Relaxed structures: amorphous Hf68Zr23Al9 oxide

A learned potential made each cell by melting and quenching, and DFT then relaxed it at 0 K.

A cell of the glass, with its volume free (Al4Hf23O66Zr7), relaxed in r2SCAN+rVV10:
100
Lattice="10.6463 0 0 0 10.6463 0 0 0 10.6463" pbc="T T T"
O 6.664 0.165 0.07
O 10.371 4.172 0.123
O 5.271 8.232 0.204
O 1.974 9.511 0.155
Hf 0.664 7.816 0.285
O 2.688 6.964 0.418
O 8.134 2.253 0.697
Hf 8.249 4.297 0.745
O 4.14 1.429 0.799
O 10.51 0.535 1.113
Hf 6.111 1.988 1.097
O 7.35 6.19 1.123
Hf 1.91 0.677 1.393
O 1.329 2.71 1.379
O 6.423 3.891 1.678
O 0.474 6.337 1.803
Zr 3.885 8.038 1.851
O 0.441 8.765 2.047
O 8.421 10.158 2.008
Hf 0.391 4.348 2.177
O 3.056 9.785 2.373
O 8.924 4.674 2.59
Al 10.078 10.108 2.616
O 6.155 0.984 2.83
O 5.511 9.188 2.809
O 2.96 1.574 3.018
O 5.037 6.644 3.03
Al 7.051 10.069 3.023
Hf 6.87 5.523 3.121
O 2.088 4.432 3.263
O 2.682 7.166 3.371
Hf 4.35 0.243 3.534
Hf 0.699 7.426 3.59
O 0.513 0.421 3.669
O 10.535 3.076 3.659
O 7.419 7.476 3.726
O 5.373 4.416 4.102
O 9.827 8.861 4.157
Hf 1.722 2.417 4.323
Hf 3.527 5.415 4.297
O 7.751 2.853 4.559
O 10.218 6.043 4.563
Zr 5.662 8.092 4.749
O 7.106 9.859 4.79
Hf 9.301 4.025 4.968
O 7.815 5.408 4.974
O 4.229 9.534 5.034
O 4.881 1.389 5.183
O 3.248 3.514 5.318
Hf 8.724 7.319 5.348
Hf 6.026 3.029 5.398
O 2.129 0.735 5.545
O 1.211 8.266 5.506
Zr 0.4 10.157 5.557
O 4.611 6.617 5.729
O 2.192 5.767 5.895
O 9.381 0.88 5.962
O 0.643 3.143 6.016
O 6.89 7.523 6.372
Hf 7.68 10.484 6.604
Zr 3.98 0.268 6.688
O 9.223 8.997 6.672
O 6.88 1.711 6.939
O 6.325 4.303 7.031
O 9.068 3.731 7.103
Zr 2.342 4.012 7.081
Hf 2.122 7.417 7.141
O 9.446 6.514 7.311
O 2.767 9.388 7.252
O 5.757 9.908 7.285
Hf 10.261 1.985 7.433
Zr 5.613 6.215 7.503
O 3.292 2.062 7.617
O 0.525 0.232 7.709
O 4.006 4.774 7.827
O 3.897 7.271 8.25
Zr 7.333 3.078 8.354
O 1.54 5.741 8.411
O 0.695 3.349 8.567
Hf 10.058 5.131 8.646
Hf 9.102 8.198 8.601
O 0.934 8.28 8.657
O 7.903 9.987 8.682
Hf 1.926 10.121 8.933
O 8.944 1.738 8.953
O 4.085 0.041 9.052
O 7.055 7.625 9.057
Hf 5.905 9.574 9.327
O 8.145 4.669 9.38
Hf 3.865 2.113 9.566
Hf 3.383 5.737 9.606
O 5.807 2.641 9.668
O 5.387 5.671 9.735
O 9.876 6.701 9.896
O 1.84 1.356 9.97
O 2.796 3.828 10.068
O 9.769 9.205 10.245
Al 1.143 3.053 10.298
Al 6.382 6.866 10.524
Hf 8.781 0.35 10.612

A cell of the glass, with its volume free (Al4Hf23O68Zr8), relaxed in r2SCAN+rVV10:
103
Lattice="10.7349 0 0 0 10.7349 0 0 0 10.7349" pbc="T T T"
O 8.608 5.804 0.173
O 3.235 0.331 0.292
O 1.404 2.675 0.253
O 4.551 6.606 0.272
Hf 8.759 9.722 0.389
O 3.687 3.878 0.574
O 5.252 1.592 0.713
O 1.63 5.774 0.74
Hf 2.704 7.528 0.782
Zr 7.267 2.135 0.902
O 9.283 1.68 1.236
O 1.653 9.299 1.151
O 6.791 4.043 1.343
O 7.59 8.348 1.313
Hf 5.14 5.057 1.506
O 4.955 9.425 1.488
O 10.151 7.434 1.588
Hf 2 3.963 1.691
Hf 8.415 6.254 2.11
O 9.531 9.972 2.212
O 9.878 4.852 2.335
Zr 4.336 0.675 2.355
O 6.286 6.449 2.484
O 2.827 2.206 2.616
Hf 0.443 8.862 2.656
O 7.388 1.417 2.821
O 2.197 7.454 2.83
Zr 6.285 8.511 2.843
O 3.865 4.808 2.948
O 0.332 2.27 3.078
Hf 9.409 1.047 3.202
O 1.518 4.582 3.606
O 2.97 10.538 3.61
Al 1.685 1.172 3.678
O 5.656 10.415 3.735
O 5.041 2.148 3.781
O 8.131 7.832 3.78
O 0.438 10.568 3.987
Hf 10.318 4.051 4.13
Al 6.5 1.271 4.41
O 8.46 5.245 4.416
Hf 3.576 3.424 4.458
O 0.158 7.974 4.46
O 9.059 2.56 4.556
Hf 1.807 6.445 4.583
O 5.031 8.12 4.64
O 8.038 0.312 5.102
O 2.24 2.092 5.084
Hf 9.173 7.074 5.268
Hf 4.067 9.939 5.331
O 0.062 5.703 5.549
O 2.949 5.146 5.601
O 6.874 2.601 5.69
O 5.433 5.421 5.844
Hf 7.213 4.559 5.941
O 0.251 3.179 6.031
O 2.139 7.911 5.973
O 5.507 0.453 6.097
Hf 0.61 9.441 6.053
O 2.36 10.626 6.195
O 10.535 0.518 6.448
O 4.288 3.043 6.368
Hf 5.592 7.363 6.389
Zr 9.079 1.967 6.538
Al 7.127 10.505 6.512
O 7.637 6.565 6.555
O 9.61 8.458 6.724
O 6.979 8.853 6.895
Hf 1.466 1.664 6.973
O 4.248 8.785 7.023
O 8.949 4.117 7.133
Hf 3.617 4.683 7.492
Zr 5.701 2.192 7.583
Hf 0.28 4.579 7.567
O 7.605 0.993 7.685
O 2.019 3.474 7.897
O 6.682 3.981 7.897
O 1.878 5.946 7.938
Hf 2.626 7.838 8.027
O 1.227 9.297 8.04
O 4.464 6.552 8.141
O 10.416 2.245 8.209
Hf 8.216 7.833 8.267
O 9.611 6.256 8.403
O 4.848 0.871 8.896
O 2.078 1.041 8.863
O 4.484 3.42 8.868
Hf 8.216 4.714 9.099
O 6.945 6.348 9.073
O 6.288 8.702 9.424
O 10.464 4.409 9.632
Al 5.441 7.158 9.56
O 9.354 8.37 9.8
O 3.588 8.763 9.772
O 1.387 7.753 9.947
Hf 1.62 10.092 9.94
O 8.277 2.9 9.978
Zr 3.409 2.187 10.08
Zr 10.318 2.23 10.215
O 10.508 0.094 10.29
Hf 5.22 10.21 10.281
Zr 10.541 6.431 10.432
O 7.217 0.148 10.701

A cell of the glass, with its volume free (Al4Hf23O68Zr8), relaxed in r2SCAN+rVV10:
103
Lattice="10.9265 0 0 0 10.9265 0 0 0 10.9265" pbc="T T T"
Hf 5.263 6.56 0.016
Hf 10.873 5.974 0.204
O 1.892 6.618 0.192
Hf 1.612 8.682 0.225
O 1.093 2.321 0.28
O 6.279 8.248 0.373
O 7.152 5.888 0.703
Zr 6.583 1.666 0.769
Zr 2.661 3.533 0.784
O 3.593 8.738 0.82
Al 7.86 7.547 1.047
Hf 10.212 2.93 1.157
O 8.125 2.997 1.224
O 7.484 10.614 1.209
O 0.34 9.798 1.266
Hf 4.05 10.73 1.39
O 0.829 4.534 1.486
Zr 9.514 10.707 1.531
O 3.275 1.71 1.578
O 9.463 6.781 1.636
O 5.677 3.498 1.732
Al 7.182 4.45 1.717
O 4.896 6.465 2.098
O 10.811 1.277 2.448
O 5.648 0.935 2.461
O 1.722 7.833 2.52
Hf 3.738 7.911 2.706
O 7.44 8.042 2.788
O 5.019 9.483 2.8
O 2.532 10.475 2.828
O 2.739 3.68 2.918
O 9.929 3.769 3.126
O 9.772 9.13 3.209
O 8.557 0.568 3.319
Hf 0.848 9.428 3.334
Hf 6.865 10.179 3.274
O 7.381 5.003 3.38
Al 9.2 7.446 3.363
Hf 2.17 1.502 3.484
Zr 4.977 3.009 3.649
Hf 0.989 4.525 3.584
O 10.527 6.189 4.078
Zr 6.274 6.561 4.265
Hf 10.024 1.456 4.442
O 3.73 1.722 4.534
O 0.856 2.751 4.514
O 4.905 4.868 4.624
O 4.327 7.499 4.566
O 0.843 0.191 4.719
O 6.498 2.479 4.701
Zr 8.995 4.818 4.797
O 2.016 5.621 4.923
O 8.274 6.854 4.869
O 0.879 8.538 5.113
O 7.193 9.767 5.17
O 9.028 2.833 5.467
Zr 3.772 6.039 5.942
Zr 0.552 6.765 6.042
O 9.632 0.187 6.107
O 7.591 4.797 6.428
O 5.787 6.694 6.35
Hf 7.22 2.787 6.494
O 10.419 5.023 6.464
Hf 0.614 10.033 6.614
Al 8.027 10.423 6.551
O 2.514 9.877 7.02
O 7.084 0.861 7.132
O 2.249 6.995 7.063
O 10.568 8.281 7.262
O 5.467 2.855 7.569
O 3.636 5.106 7.777
Hf 7.032 6.226 7.846
O 8.576 2.873 8.228
O 8.634 10.031 8.274
Hf 10.122 4.277 8.412
O 5.528 9.933 8.445
O 0.31 0.024 8.479
O 3.556 0.821 8.546
O 9.021 6.135 8.547
Hf 5.597 1.053 8.643
O 0.13 2.479 8.633
O 7.311 7.975 8.733
Hf 3.493 9.656 8.702
Hf 9.372 1.089 8.856
Hf 9.39 8.139 8.915
Hf 4.59 3.914 9.06
O 0.756 5.408 9.128
Hf 2.544 6.441 9.082
O 1.97 8.399 9.188
O 6.047 5.349 9.295
O 4.318 7.506 9.367
Hf 1.704 1.357 9.48
O 2.866 3.02 9.669
O 7.424 0.798 9.769
Hf 6.908 9.664 10.032
O 5.531 2.498 10.17
O 10.757 7.778 10.3
O 2.44 10.58 10.495
O 9.862 4.293 10.567
O 5.285 0.025 10.742
O 3.815 5.059 10.679
O 8.663 8.848 10.848
O 9.718 1.144 10.878
